Relaxed structures from a DFT study of an adlayer of atomic Cl on Al/Ni-terminated NiAl(110)

They can include metastable forms and reference structures, such as a clean host or a free molecule. Learned potentials proposed many of the starting structures, and made any amorphous part.

A slab (Al32ClNi32), relaxed in rev-vdW-DF2 with the first 32 atoms held:
65
Lattice="9.9787 0 0 -3.3262 9.408 0 0 0 22.5" pbc="T T F"
Ni 0 0 6
Al 2.495 0 6
Ni 4.989 0 6
Al 7.484 0 6
Al -0.832 2.352 6
Ni 1.663 2.352 6
Al 4.158 2.352 6
Ni 6.652 2.352 6
Ni -1.663 4.704 6
Al 0.832 4.704 6
Ni 3.326 4.704 6
Al 5.821 4.704 6
Al -2.495 7.056 6
Ni 0 7.056 6
Al 2.495 7.056 6
Ni 4.989 7.056 6
Al 0.832 1.176 8.037
Ni 3.326 1.176 8.037
Al 5.821 1.176 8.037
Ni 8.316 1.176 8.037
Ni 0 3.528 8.037
Al 2.495 3.528 8.037
Ni 4.989 3.528 8.037
Al 7.484 3.528 8.037
Al -0.832 5.88 8.037
Ni 1.663 5.88 8.037
Al 4.158 5.88 8.037
Ni 6.653 5.88 8.037
Ni -1.663 8.232 8.037
Al 0.832 8.232 8.037
Ni 3.326 8.232 8.037
Al 5.821 8.232 8.037
Al 2.508 0.002 10.039
Al 4.164 2.348 10.046
Ni 6.672 2.335 10.042
Ni 1.677 2.356 10.018
Ni -1.661 4.698 10.03
Ni 3.327 4.689 10.018
Al 5.823 4.691 10.039
Al -2.477 7.044 10.049
Ni 0.006 7.056 10.03
Ni 1.685 9.396 10.042
Al -0.821 2.349 10.07
Al 0.833 4.703 10.053
Al 2.501 7.047 10.07
Ni 4.998 7.064 10.076
Al 4.172 9.398 10.069
Ni 6.648 9.397 10.076
Ni 3.329 1.169 11.975
Ni 8.324 1.217 12.004
Ni 0.027 3.545 11.988
Ni 4.997 3.528 11.975
Ni 1.656 5.849 11.988
Ni 6.66 5.836 11.962
Ni -1.62 8.24 11.962
Ni 3.29 8.21 12.004
Al 0.87 1.194 12.127
Al 5.776 1.208 12.096
Al 4.153 5.838 12.127
Al 2.508 3.519 12.168
Al 7.5 3.529 12.166
Al -0.828 5.878 12.172
Al 0.836 8.217 12.166
Al 5.932 8.153 12.156
Cl 4.712 9.016 13.926

A slab (Al32ClNi32), relaxed in rev-vdW-DF2 with the first 32 atoms held:
65
Lattice="9.9787 0 0 -3.3262 9.408 0 0 0 22.5" pbc="T T F"
Ni 0 0 6
Al 2.495 0 6
Ni 4.989 0 6
Al 7.484 0 6
Al -0.832 2.352 6
Ni 1.663 2.352 6
Al 4.158 2.352 6
Ni 6.652 2.352 6
Ni -1.663 4.704 6
Al 0.832 4.704 6
Ni 3.326 4.704 6
Al 5.821 4.704 6
Al -2.495 7.056 6
Ni 0 7.056 6
Al 2.495 7.056 6
Ni 4.989 7.056 6
Al 0.832 1.176 8.037
Ni 3.326 1.176 8.037
Al 5.821 1.176 8.037
Ni 8.316 1.176 8.037
Ni 0 3.528 8.037
Al 2.495 3.528 8.037
Ni 4.989 3.528 8.037
Al 7.484 3.528 8.037
Al -0.832 5.88 8.037
Ni 1.663 5.88 8.037
Al 4.158 5.88 8.037
Ni 6.653 5.88 8.037
Ni -1.663 8.232 8.037
Al 0.832 8.232 8.037
Ni 3.326 8.232 8.037
Al 5.821 8.232 8.037
Al 9.139 2.349 10.044
Ni 6.649 2.36 10.019
Al 0.832 4.713 10.043
Ni 3.337 4.72 10.029
Al 5.824 4.715 10.041
Ni 8.305 4.711 10.023
Al 7.474 7.049 10.04
Ni -0.009 7.057 10.019
Ni 4.981 7.062 10.033
Ni 6.642 9.393 10.03
Al 2.487 0.011 10.075
Ni 4.973 0.012 10.059
Al 7.472 0.002 10.052
Ni 1.655 2.357 10.107
Al 4.145 2.355 10.074
Al 2.489 7.066 10.053
Ni -0.021 3.544 11.931
Ni 3.366 1.149 12.023
Ni 8.307 1.174 11.976
Ni 5.014 3.576 11.955
Ni 1.662 5.889 11.976
Ni 6.649 5.882 11.977
Ni -1.701 8.191 11.954
Ni 3.322 8.235 11.983
Al 5.843 1.192 12.147
Al 0.824 8.206 12.146
Al 0.785 1.163 12.17
Al 7.487 3.53 12.164
Al 2.493 3.576 12.166
Al -0.833 5.876 12.164
Al 4.155 5.892 12.181
Al 5.808 8.231 12.181
Cl 2.25 1.915 14.039

A slab (Al32Cl3Ni32), relaxed in rev-vdW-DF2 with the first 32 atoms held:
67
Lattice="9.9787 0 0 -3.3262 9.408 0 0 0 22.5" pbc="T T F"
Ni 0 0 6
Al 2.495 0 6
Ni 4.989 0 6
Al 7.484 0 6
Al -0.832 2.352 6
Ni 1.663 2.352 6
Al 4.158 2.352 6
Ni 6.652 2.352 6
Ni -1.663 4.704 6
Al 0.832 4.704 6
Ni 3.326 4.704 6
Al 5.821 4.704 6
Al -2.495 7.056 6
Ni 0 7.056 6
Al 2.495 7.056 6
Ni 4.989 7.056 6
Al 0.832 1.176 8.037
Ni 3.326 1.176 8.037
Al 5.821 1.176 8.037
Ni 8.316 1.176 8.037
Ni 0 3.528 8.037
Al 2.495 3.528 8.037
Ni 4.989 3.528 8.037
Al 7.484 3.528 8.037
Al -0.832 5.88 8.037
Ni 1.663 5.88 8.037
Al 4.158 5.88 8.037
Ni 6.653 5.88 8.037
Ni -1.663 8.232 8.037
Al 0.832 8.232 8.037
Ni 3.326 8.232 8.037
Al 5.821 8.232 8.037
Al 7.485 -0.001 10.04
Al -0.813 2.334 10.042
Ni 1.681 2.336 10.05
Ni -1.66 4.694 10.049
Al 0.848 4.692 10.016
Ni 3.347 4.693 10.049
Al 5.836 4.702 10.047
Al 2.518 7.045 10.043
Ni 0.011 7.056 10.049
Al -0.824 9.395 10.047
Al 4.156 2.353 10.071
Ni 6.672 2.36 10.109
Al -2.477 7.043 10.071
Ni 5.007 7.056 10.052
Ni -3.32 9.391 10.052
Ni 1.662 9.387 10.109
Ni 8.356 1.143 11.99
Ni 3.287 1.175 12.007
Ni 0.065 3.55 11.955
Ni 4.976 3.566 12.007
Ni 1.664 5.811 11.955
Ni 6.661 5.875 12.01
Ni -1.655 8.226 12.009
Ni 3.372 8.207 11.992
Al 0.789 1.215 12.108
Al 5.75 1.227 12.075
Al 7.63 3.486 12.117
Al -0.795 5.854 12.114
Al 4.107 5.908 12.108
Al 0.92 8.108 12.116
Al 5.894 8.181 12.111
Al 2.513 3.515 12.186
Cl 6.878 0.424 13.915
Cl 6.372 4.235 13.914
Cl -0.203 9.045 13.914

A slab (Al32Cl3Ni32), relaxed in rev-vdW-DF2 with the first 32 atoms held:
67
Lattice="9.9787 0 0 -3.3262 9.408 0 0 0 22.5" pbc="T T F"
Ni 0 0 6
Al 2.495 0 6
Ni 4.989 0 6
Al 7.484 0 6
Al -0.832 2.352 6
Ni 1.663 2.352 6
Al 4.158 2.352 6
Ni 6.652 2.352 6
Ni -1.663 4.704 6
Al 0.832 4.704 6
Ni 3.326 4.704 6
Al 5.821 4.704 6
Al -2.495 7.056 6
Ni 0 7.056 6
Al 2.495 7.056 6
Ni 4.989 7.056 6
Al 0.832 1.176 8.037
Ni 3.326 1.176 8.037
Al 5.821 1.176 8.037
Ni 8.316 1.176 8.037
Ni 0 3.528 8.037
Al 2.495 3.528 8.037
Ni 4.989 3.528 8.037
Al 7.484 3.528 8.037
Al -0.832 5.88 8.037
Ni 1.663 5.88 8.037
Al 4.158 5.88 8.037
Ni 6.653 5.88 8.037
Ni -1.663 8.232 8.037
Al 0.832 8.232 8.037
Ni 3.326 8.232 8.037
Al 5.821 8.232 8.037
Ni 0.003 0.006 10.036
Al 4.163 2.336 10.047
Al 9.133 2.339 10.02
Ni -1.653 4.695 10.05
Al 5.814 4.716 10.041
Ni 0.02 7.046 10.031
Al -2.478 7.067 10.025
Ni 5.014 7.075 10.018
Al 4.173 9.4 10.046
Ni 4.991 -0.001 10.059
Ni 6.653 2.349 10.12
Ni 1.653 2.352 10.087
Al 0.842 4.705 10.087
Ni 3.323 4.675 10.12
Al 2.503 7.035 10.057
Al -0.821 9.397 10.052
Ni -0.038 3.44 11.945
Ni 3.31 1.144 11.995
Ni 8.347 1.125 11.98
Ni 4.984 3.559 11.961
Ni 1.685 5.934 12.04
Ni 6.688 5.942 11.954
Ni -1.657 8.195 11.98
Ni 3.354 8.205 11.963
Al 0.886 1.092 12.109
Al 5.894 1.08 12.129
Al 7.414 3.634 12.114
Al -0.826 5.906 12.102
Al 4.229 5.911 12.125
Al 0.839 8.207 12.14
Al 2.457 3.511 12.162
Al 5.835 8.227 12.197
Cl 4.756 2.025 13.906
Cl 8.636 2.794 13.899
Cl 2.19 4.656 14.121

A slab (Al32Cl3Ni32), relaxed in rev-vdW-DF2 with the first 32 atoms held:
67
Lattice="9.9787 0 0 -3.3262 9.408 0 0 0 22.5" pbc="T T F"
Ni 0 0 6
Al 2.495 0 6
Ni 4.989 0 6
Al 7.484 0 6
Al -0.832 2.352 6
Ni 1.663 2.352 6
Al 4.158 2.352 6
Ni 6.652 2.352 6
Ni -1.663 4.704 6
Al 0.832 4.704 6
Ni 3.326 4.704 6
Al 5.821 4.704 6
Al -2.495 7.056 6
Ni 0 7.056 6
Al 2.495 7.056 6
Ni 4.989 7.056 6
Al 0.832 1.176 8.037
Ni 3.326 1.176 8.037
Al 5.821 1.176 8.037
Ni 8.316 1.176 8.037
Ni 0 3.528 8.037
Al 2.495 3.528 8.037
Ni 4.989 3.528 8.037
Al 7.484 3.528 8.037
Al -0.832 5.88 8.037
Ni 1.663 5.88 8.037
Al 4.158 5.88 8.037
Ni 6.653 5.88 8.037
Ni -1.663 8.232 8.037
Al 0.832 8.232 8.037
Ni 3.326 8.232 8.037
Al 5.821 8.232 8.037
Ni 1.698 2.346 10.044
Al 0.851 4.693 10.028
Ni 3.36 4.674 10.028
Al 5.85 4.701 10.022
Al -2.471 7.036 10.045
Ni 0.004 7.033 10.007
Al 2.497 7.038 10.034
Al 4.177 9.394 10.041
Al -0.797 2.332 10.056
Al 4.178 2.331 10.086
Ni 6.681 2.356 10.124
Ni -1.657 4.684 10.072
Ni 5.013 7.056 10.078
Al -0.811 9.405 10.054
Ni 1.688 9.397 10.103
Ni 6.651 9.387 10.072
Ni 3.301 8.191 11.949
Ni 3.287 1.127 12.033
Ni 8.34 1.168 11.991
Ni 0.075 3.542 11.971
Ni 4.995 3.626 11.957
Ni 1.658 5.836 11.97
Ni 6.685 5.883 11.976
Ni -1.62 8.207 11.962
Al 0.866 1.174 12.134
Al 5.824 1.177 12.12
Al 2.512 3.527 12.144
Al 4.098 5.894 12.067
Al 0.836 8.151 12.124
Al 7.635 3.47 12.169
Al -0.787 5.877 12.163
Al 5.936 8.161 12.165
Cl 6.294 4.243 13.901
Cl 4.707 9.047 13.912
Cl 4.677 1.012 14.092

A slab (Al32Cl3Ni32), relaxed in rev-vdW-DF2 with the first 32 atoms held:
67
Lattice="9.9787 0 0 -3.3262 9.408 0 0 0 22.5" pbc="T T F"
Ni 0 0 6
Al 2.495 0 6
Ni 4.989 0 6
Al 7.484 0 6
Al -0.832 2.352 6
Ni 1.663 2.352 6
Al 4.158 2.352 6
Ni 6.652 2.352 6
Ni -1.663 4.704 6
Al 0.832 4.704 6
Ni 3.326 4.704 6
Al 5.821 4.704 6
Al -2.495 7.056 6
Ni 0 7.056 6
Al 2.495 7.056 6
Ni 4.989 7.056 6
Al 0.832 1.176 8.037
Ni 3.326 1.176 8.037
Al 5.821 1.176 8.037
Ni 8.316 1.176 8.037
Ni 0 3.528 8.037
Al 2.495 3.528 8.037
Ni 4.989 3.528 8.037
Al 7.484 3.528 8.037
Al -0.832 5.88 8.037
Ni 1.663 5.88 8.037
Al 4.158 5.88 8.037
Ni 6.653 5.88 8.037
Ni -1.663 8.232 8.037
Al 0.832 8.232 8.037
Ni 3.326 8.232 8.037
Al 5.821 8.232 8.037
Ni 4.995 0.01 10.027
Al 7.494 0.001 10.025
Ni 6.632 2.344 10.035
Al 9.134 2.333 10.016
Al 4.144 2.355 10.048
Al -2.47 7.049 10.046
Al 2.514 7.054 10.04
Ni -3.309 9.392 10.02
Ni 1.66 2.335 10.063
Ni -1.652 4.708 10.081
Al 0.845 4.704 10.051
Ni 3.339 4.706 10.139
Al 5.84 4.694 10.076
Ni 0.012 7.041 10.097
Ni 5.008 7.049 10.072
Al -0.829 9.402 10.067
Ni -0.047 3.448 11.946
Ni 3.342 1.153 12.004
Ni 8.332 1.185 11.968
Ni 5.024 3.48 12.006
Ni 1.682 5.917 12.006
Ni 6.682 5.898 12.006
Ni -1.673 8.249 12.009
Ni 3.351 8.275 11.953
Al 5.888 1.134 12.107
Al 2.37 3.545 12.109
Al 7.481 3.488 12.143
Al 4.275 5.855 12.144
Al 0.827 8.281 12.08
Al 5.8 8.29 12.083
Al 0.808 1.146 12.15
Al -0.718 5.782 12.163
Cl 3.623 2.804 13.907
Cl -1.947 6.641 13.933
Cl 3.007 6.407 13.985

A slab (Al32Cl4Ni32), relaxed in rev-vdW-DF2 with the first 32 atoms held:
68
Lattice="9.9787 0 0 -3.3262 9.408 0 0 0 22.5" pbc="T T F"
Ni 0 0 6
Al 2.495 0 6
Ni 4.989 0 6
Al 7.484 0 6
Al -0.832 2.352 6
Ni 1.663 2.352 6
Al 4.158 2.352 6
Ni 6.652 2.352 6
Ni -1.663 4.704 6
Al 0.832 4.704 6
Ni 3.326 4.704 6
Al 5.821 4.704 6
Al -2.495 7.056 6
Ni 0 7.056 6
Al 2.495 7.056 6
Ni 4.989 7.056 6
Al 0.832 1.176 8.037
Ni 3.326 1.176 8.037
Al 5.821 1.176 8.037
Ni 8.316 1.176 8.037
Ni 0 3.528 8.037
Al 2.495 3.528 8.037
Ni 4.989 3.528 8.037
Al 7.484 3.528 8.037
Al -0.832 5.88 8.037
Ni 1.663 5.88 8.037
Al 4.158 5.88 8.037
Ni 6.653 5.88 8.037
Ni -1.663 8.232 8.037
Al 0.832 8.232 8.037
Ni 3.326 8.232 8.037
Al 5.821 8.232 8.037
Al -0.833 2.352 10.035
Al 4.159 2.351 10.035
Al -2.494 7.055 10.035
Al 2.494 7.056 10.035
Ni 0 0 10.058
Al 2.485 0.007 10.054
Ni 4.99 0 10.09
Ni 1.663 2.352 10.058
Ni 6.653 2.352 10.09
Ni -1.663 4.704 10.09
Al 0.842 4.697 10.055
Ni 3.327 4.704 10.058
Al 5.811 4.711 10.054
Ni 0 7.056 10.09
Ni 4.989 7.056 10.058
Al 4.168 9.401 10.054
Ni 3.314 1.217 12.003
Ni 8.359 1.177 12.002
Ni 0.014 3.485 12.001
Ni 4.947 3.526 12.001
Ni 1.708 5.881 12.002
Ni 6.64 5.92 12.002
Ni -1.705 8.23 12
Ni 3.34 8.19 12.001
Al 0.892 1.133 12.116
Al 5.91 1.113 12.075
Al 2.435 3.57 12.116
Al 7.397 3.589 12.075
Al -0.743 5.818 12.075
Al 4.219 5.837 12.116
Al 0.745 8.294 12.075
Al 5.762 8.274 12.116
Cl 4.762 1.928 13.91
Cl 8.551 2.782 13.909
Cl -1.891 6.633 13.91
Cl 1.894 7.48 13.909

A slab (Al32Cl4Ni32), relaxed in rev-vdW-DF2 with the first 32 atoms held:
68
Lattice="9.9787 0 0 -3.3262 9.408 0 0 0 22.5" pbc="T T F"
Ni 0 0 6
Al 2.495 0 6
Ni 4.989 0 6
Al 7.484 0 6
Al -0.832 2.352 6
Ni 1.663 2.352 6
Al 4.158 2.352 6
Ni 6.652 2.352 6
Ni -1.663 4.704 6
Al 0.832 4.704 6
Ni 3.326 4.704 6
Al 5.821 4.704 6
Al -2.495 7.056 6
Ni 0 7.056 6
Al 2.495 7.056 6
Ni 4.989 7.056 6
Al 0.832 1.176 8.037
Ni 3.326 1.176 8.037
Al 5.821 1.176 8.037
Ni 8.316 1.176 8.037
Ni 0 3.528 8.037
Al 2.495 3.528 8.037
Ni 4.989 3.528 8.037
Al 7.484 3.528 8.037
Al -0.832 5.88 8.037
Ni 1.663 5.88 8.037
Al 4.158 5.88 8.037
Ni 6.653 5.88 8.037
Ni -1.663 8.232 8.037
Al 0.832 8.232 8.037
Ni 3.326 8.232 8.037
Al 5.821 8.232 8.037
Ni 4.989 0.011 10.036
Al 7.491 0.007 10.043
Al 4.166 2.356 10.035
Al 0.845 4.723 10.046
Al 2.495 7.059 10.023
Ni 4.994 7.063 10.018
Al 7.474 7.05 10.026
Al -0.847 9.396 10.02
Ni 6.615 9.406 10.049
Ni 1.665 2.348 10.092
Al 9.133 2.337 10.055
Ni -1.642 4.685 10.088
Ni 3.338 4.717 10.081
Al 5.823 4.713 10.06
Ni -0.016 7.041 10.085
Ni 6.649 2.369 10.152
Ni 3.29 1.114 11.914
Ni -0.034 3.567 11.905
Ni -1.697 8.215 11.933
Ni 3.328 8.219 11.935
Ni 8.328 1.117 12.022
Ni 4.966 3.575 11.988
Ni 1.758 5.927 11.971
Ni 6.665 5.929 11.979
Al 0.849 1.125 12.133
Al 5.851 1.082 12.12
Al 2.486 3.56 12.09
Al 0.817 8.231 12.109
Al 7.454 3.608 12.224
Al -0.873 5.9 12.206
Al 4.208 5.914 12.176
Al 5.811 8.212 12.201
Cl 4.579 2.009 13.841
Cl 1.164 2.937 13.951
Cl 0.574 6.408 14.032
Cl 7.887 2.292 14.071

A slab (Al32Cl4Ni32), relaxed in rev-vdW-DF2 with the first 32 atoms held:
68
Lattice="9.9787 0 0 -3.3262 9.408 0 0 0 22.5" pbc="T T F"
Ni 0 0 6
Al 2.495 0 6
Ni 4.989 0 6
Al 7.484 0 6
Al -0.832 2.352 6
Ni 1.663 2.352 6
Al 4.158 2.352 6
Ni 6.652 2.352 6
Ni -1.663 4.704 6
Al 0.832 4.704 6
Ni 3.326 4.704 6
Al 5.821 4.704 6
Al -2.495 7.056 6
Ni 0 7.056 6
Al 2.495 7.056 6
Ni 4.989 7.056 6
Al 0.832 1.176 8.037
Ni 3.326 1.176 8.037
Al 5.821 1.176 8.037
Ni 8.316 1.176 8.037
Ni 0 3.528 8.037
Al 2.495 3.528 8.037
Ni 4.989 3.528 8.037
Al 7.484 3.528 8.037
Al -0.832 5.88 8.037
Ni 1.663 5.88 8.037
Al 4.158 5.88 8.037
Ni 6.653 5.88 8.037
Ni -1.663 8.232 8.037
Al 0.832 8.232 8.037
Ni 3.326 8.232 8.037
Al 5.821 8.232 8.037
Ni 0 0 10.015
Al 2.495 0 10.036
Ni 4.989 0 10.014
Al 7.484 0 10.036
Al 4.133 2.352 10.035
Al 9.123 2.352 10.035
Al -2.471 7.056 10.035
Al 2.519 7.056 10.035
Ni 1.642 2.348 10.079
Ni 6.632 2.348 10.078
Ni -1.664 4.704 10.142
Al 0.831 4.704 10.067
Ni 3.326 4.704 10.142
Al 5.821 4.704 10.067
Ni 0.021 7.06 10.079
Ni 5.01 7.06 10.078
Ni 3.32 1.149 11.979
Ni 8.309 1.148 11.977
Ni -0.029 3.468 12.006
Ni 4.961 3.469 12.006
Ni 1.691 5.941 12.007
Ni 6.68 5.94 12.006
Ni -1.658 8.26 11.979
Ni 3.332 8.261 11.977
Al 0.847 1.115 12.089
Al 5.836 1.116 12.089
Al 2.372 3.554 12.128
Al 7.362 3.553 12.128
Al -0.71 5.855 12.128
Al 4.279 5.856 12.129
Al 0.816 8.293 12.089
Al 5.805 8.293 12.089
Cl 3.626 2.903 13.95
Cl 8.618 2.908 13.951
Cl -1.963 6.506 13.95
Cl 3.023 6.501 13.951

A slab (Al32Cl4Ni32), relaxed in rev-vdW-DF2 with the first 32 atoms held:
68
Lattice="9.9787 0 0 -3.3262 9.408 0 0 0 22.5" pbc="T T F"
Ni 0 0 6
Al 2.495 0 6
Ni 4.989 0 6
Al 7.484 0 6
Al -0.832 2.352 6
Ni 1.663 2.352 6
Al 4.158 2.352 6
Ni 6.652 2.352 6
Ni -1.663 4.704 6
Al 0.832 4.704 6
Ni 3.326 4.704 6
Al 5.821 4.704 6
Al -2.495 7.056 6
Ni 0 7.056 6
Al 2.495 7.056 6
Ni 4.989 7.056 6
Al 0.832 1.176 8.037
Ni 3.326 1.176 8.037
Al 5.821 1.176 8.037
Ni 8.316 1.176 8.037
Ni 0 3.528 8.037
Al 2.495 3.528 8.037
Ni 4.989 3.528 8.037
Al 7.484 3.528 8.037
Al -0.832 5.88 8.037
Ni 1.663 5.88 8.037
Al 4.158 5.88 8.037
Ni 6.653 5.88 8.037
Ni -1.663 8.232 8.037
Al 0.832 8.232 8.037
Ni 3.326 8.232 8.037
Al 5.821 8.232 8.037
Ni 5.003 0.006 10.046
Al 4.16 2.335 10.04
Al 9.138 2.331 10.009
Al 2.519 7.037 10.038
Al -2.463 7.052 10.043
Ni 5.033 7.068 10.031
Ni -3.302 9.399 10.043
Al 4.181 9.395 10.027
Ni 1.657 2.335 10.09
Ni 6.647 2.327 10.099
Ni -1.644 4.7 10.097
Al 0.863 4.685 10.071
Ni 3.335 4.678 10.129
Al 5.823 4.712 10.055
Ni 0.023 7.04 10.068
Al -0.81 9.392 10.066
Ni -0.035 3.411 11.945
Ni 8.345 1.128 11.966
Ni 3.335 1.163 12.011
Ni 4.974 3.527 11.966
Ni 1.736 5.939 12.017
Ni 6.667 5.916 12
Ni -1.64 8.221 12.009
Ni 3.364 8.201 11.951
Al 0.897 1.093 12.122
Al 5.907 1.066 12.13
Al 7.406 3.566 12.073
Al -0.7 5.829 12.078
Al 4.237 5.899 12.133
Al 0.885 8.223 12.114
Al 5.794 8.259 12.126
Al 2.451 3.513 12.167
Cl 4.751 2.031 13.899
Cl 8.629 2.874 13.908
Cl -1.884 6.534 13.919
Cl 2.225 4.684 14.123

A slab (Al32Cl5Ni32), relaxed in rev-vdW-DF2 with the first 32 atoms held:
69
Lattice="9.9787 0 0 -3.3262 9.408 0 0 0 22.5" pbc="T T F"
Ni 0 0 6
Al 2.495 0 6
Ni 4.989 0 6
Al 7.484 0 6
Al -0.832 2.352 6
Ni 1.663 2.352 6
Al 4.158 2.352 6
Ni 6.652 2.352 6
Ni -1.663 4.704 6
Al 0.832 4.704 6
Ni 3.326 4.704 6
Al 5.821 4.704 6
Al -2.495 7.056 6
Ni 0 7.056 6
Al 2.495 7.056 6
Ni 4.989 7.056 6
Al 0.832 1.176 8.037
Ni 3.326 1.176 8.037
Al 5.821 1.176 8.037
Ni 8.316 1.176 8.037
Ni 0 3.528 8.037
Al 2.495 3.528 8.037
Ni 4.989 3.528 8.037
Al 7.484 3.528 8.037
Al -0.832 5.88 8.037
Ni 1.663 5.88 8.037
Al 4.158 5.88 8.037
Ni 6.653 5.88 8.037
Ni -1.663 8.232 8.037
Al 0.832 8.232 8.037
Ni 3.326 8.232 8.037
Al 5.821 8.232 8.037
Al 2.487 0.011 10.012
Al 7.479 0.017 10.025
Ni 1.662 2.346 9.987
Al 4.137 2.379 10.03
Al 9.136 2.359 10.001
Al 0.821 4.717 10.031
Al 5.783 4.696 10.041
Al -2.499 7.07 10.03
Ni 5.008 0.012 10.099
Ni 9.968 0.019 10.101
Ni 6.609 2.343 10.094
Ni 3.299 4.729 10.143
Ni 8.287 4.699 10.07
Ni -0.008 7.084 10.115
Al 2.477 7.074 10.09
Ni 4.977 7.061 10.106
Ni 3.289 1.192 11.922
Ni 8.352 1.246 11.914
Ni -0.036 3.507 11.912
Ni 6.599 5.897 11.903
Ni -1.626 8.284 11.924
Ni 4.954 3.493 11.996
Ni 1.616 5.822 11.989
Ni 3.424 8.293 11.988
Al 2.418 3.49 12.149
Al 7.48 3.515 12.14
Al -0.85 5.864 12.118
Al 5.85 8.228 12.139
Al 0.832 1.237 12.17
Al 5.726 1.234 12.201
Al 4.119 5.921 12.194
Al 0.792 8.278 12.186
Cl 6.744 0.163 13.983
Cl 7.661 5.232 13.955
Cl -2.84 8.714 14.032
Cl 4.251 4.554 14.072
Cl 1.028 6.917 14.059

A slab (Al32Cl5Ni32), relaxed in rev-vdW-DF2 with the first 32 atoms held:
69
Lattice="9.9787 0 0 -3.3262 9.408 0 0 0 22.5" pbc="T T F"
Ni 0 0 6
Al 2.495 0 6
Ni 4.989 0 6
Al 7.484 0 6
Al -0.832 2.352 6
Ni 1.663 2.352 6
Al 4.158 2.352 6
Ni 6.652 2.352 6
Ni -1.663 4.704 6
Al 0.832 4.704 6
Ni 3.326 4.704 6
Al 5.821 4.704 6
Al -2.495 7.056 6
Ni 0 7.056 6
Al 2.495 7.056 6
Ni 4.989 7.056 6
Al 0.832 1.176 8.037
Ni 3.326 1.176 8.037
Al 5.821 1.176 8.037
Ni 8.316 1.176 8.037
Ni 0 3.528 8.037
Al 2.495 3.528 8.037
Ni 4.989 3.528 8.037
Al 7.484 3.528 8.037
Al -0.832 5.88 8.037
Ni 1.663 5.88 8.037
Al 4.158 5.88 8.037
Ni 6.653 5.88 8.037
Ni -1.663 8.232 8.037
Al 0.832 8.232 8.037
Ni 3.326 8.232 8.037
Al 5.821 8.232 8.037
Al 2.491 0.032 10.037
Al 4.17 2.357 10.037
Ni 3.331 4.708 10.046
Al 2.486 7.048 10.009
Al 7.485 7.042 10.018
Al 4.166 9.381 10.03
Ni 4.996 0.012 10.084
Ni 6.67 2.348 10.102
Al -0.813 2.355 10.057
Ni 1.675 2.379 10.079
Al 0.836 4.699 10.055
Al 5.821 4.69 10.066
Ni 8.305 4.688 10.118
Ni 4.976 7.027 10.065
Ni 0.008 7.061 10.067
Ni -3.321 9.397 10.11
Ni 8.294 1.148 11.929
Ni -1.654 8.246 11.913
Ni 3.307 1.234 12.007
Ni 0.04 3.51 12.04
Ni 4.96 3.515 12.016
Ni 1.71 5.893 11.989
Ni 6.647 5.902 11.992
Ni 3.313 8.152 11.955
Al 5.903 1.123 12.091
Al 2.457 3.588 12.126
Al -0.748 5.848 12.06
Al 4.223 5.815 12.129
Al 5.771 8.216 12.114
Al 0.754 8.303 12.055
Al 0.875 1.154 12.163
Al 7.439 3.536 12.164
Cl -1.924 6.757 13.841
Cl 4.711 1.848 13.937
Cl 1.933 7.503 13.887
Cl 9.346 0.237 14.015
Cl -1.241 3.507 14.062

A slab (Al32Cl5Ni32), relaxed in rev-vdW-DF2 with the first 32 atoms held:
69
Lattice="9.9787 0 0 -3.3262 9.408 0 0 0 22.5" pbc="T T F"
Ni 0 0 6
Al 2.495 0 6
Ni 4.989 0 6
Al 7.484 0 6
Al -0.832 2.352 6
Ni 1.663 2.352 6
Al 4.158 2.352 6
Ni 6.652 2.352 6
Ni -1.663 4.704 6
Al 0.832 4.704 6
Ni 3.326 4.704 6
Al 5.821 4.704 6
Al -2.495 7.056 6
Ni 0 7.056 6
Al 2.495 7.056 6
Ni 4.989 7.056 6
Al 0.832 1.176 8.037
Ni 3.326 1.176 8.037
Al 5.821 1.176 8.037
Ni 8.316 1.176 8.037
Ni 0 3.528 8.037
Al 2.495 3.528 8.037
Ni 4.989 3.528 8.037
Al 7.484 3.528 8.037
Al -0.832 5.88 8.037
Ni 1.663 5.88 8.037
Al 4.158 5.88 8.037
Ni 6.653 5.88 8.037
Ni -1.663 8.232 8.037
Al 0.832 8.232 8.037
Ni 3.326 8.232 8.037
Al 5.821 8.232 8.037
Al 2.489 0.015 10.02
Al -0.84 2.381 9.996
Al 4.147 2.368 10.007
Al 0.811 4.721 10.04
Al 2.492 7.072 10.047
Al 4.135 9.387 10.043
Ni 4.978 0.014 10.09
Ni 9.962 0.01 10.076
Ni 1.672 2.392 10.084
Ni 6.64 2.352 10.076
Ni 3.31 4.691 10.066
Al 5.802 4.716 10.064
Ni 4.982 7.043 10.085
Ni -0.036 7.052 10.061
Al 7.468 7.054 10.073
Ni 8.307 4.719 10.152
Ni 3.357 1.192 11.92
Ni 8.347 1.192 11.861
Ni -1.591 8.263 11.943
Ni -0.006 3.532 11.966
Ni 4.954 3.498 11.979
Ni 1.653 5.912 11.961
Ni 6.574 5.899 12.046
Ni 3.346 8.17 12.04
Al 0.857 1.183 12.056
Al 5.845 1.152 12.106
Al 7.369 3.555 12.117
Al 0.826 8.219 12.113
Al 5.806 8.256 12.124
Al 2.387 3.625 12.181
Al -0.771 5.895 12.228
Al 4.124 5.871 12.16
Cl 8.577 2.581 13.838
Cl 3.578 2.597 13.897
Cl -2.691 9.139 13.969
Cl 7.81 5.837 14.075
Cl 2.682 9.348 14.072
